Relaxed surfaces of LaNbO4 (C2/c)

Miller indices refer to the conventional cell with roughly a = 7.4 Å, b = 11.5 Å, c = 5.2 Å, beta = 130.9°. A slab's termination, or an adsorbate's site, needn't be the most stable one. Unless it was free, the lattice is the bulk crystal's, which may come from another functional.

A (010) slab (6 La, 6 Nb and 24 O atoms), relaxed in r2SCAN with the first 16 atoms held:
36
Lattice="5.2409 0 0 -0.3346 5.5405 0 0 0 31.9462" pbc="T T F"
O 2.515 0.829 12.564
O -0.229 4.711 12.564
O -0.062 1.941 13.601
O 2.348 3.6 13.601
La 3.931 0 14.484
Nb 1.143 2.77 14.737
O 2.221 1.448 15.585
O 0.065 4.092 15.585
O 4.841 1.448 16.361
O 2.685 4.092 16.361
Nb 3.763 2.77 17.209
La 1.31 0 17.462
O 2.558 1.941 18.345
O 4.968 3.6 18.345
O 5.136 0.829 19.383
O 2.391 4.711 19.383
O 4.922 1.061 7.902
O 2.605 4.479 7.902
La 1.143 2.77 8.77
Nb 3.931 0 8.999
O 2.707 1.289 9.8
O 4.819 4.251 9.8
O 0.172 1.328 10.623
O 2.114 4.212 10.623
Nb 1.31 0 11.417
La 3.763 2.77 11.698
La 1.143 2.77 20.249
Nb 3.931 0 20.529
O 2.792 1.328 21.323
O 4.735 4.212 21.323
O 0.087 1.289 22.146
O 2.199 4.251 22.146
Nb 1.31 0 22.947
La 3.763 2.77 23.176
O 2.302 1.061 24.044
O -0.016 4.479 24.044
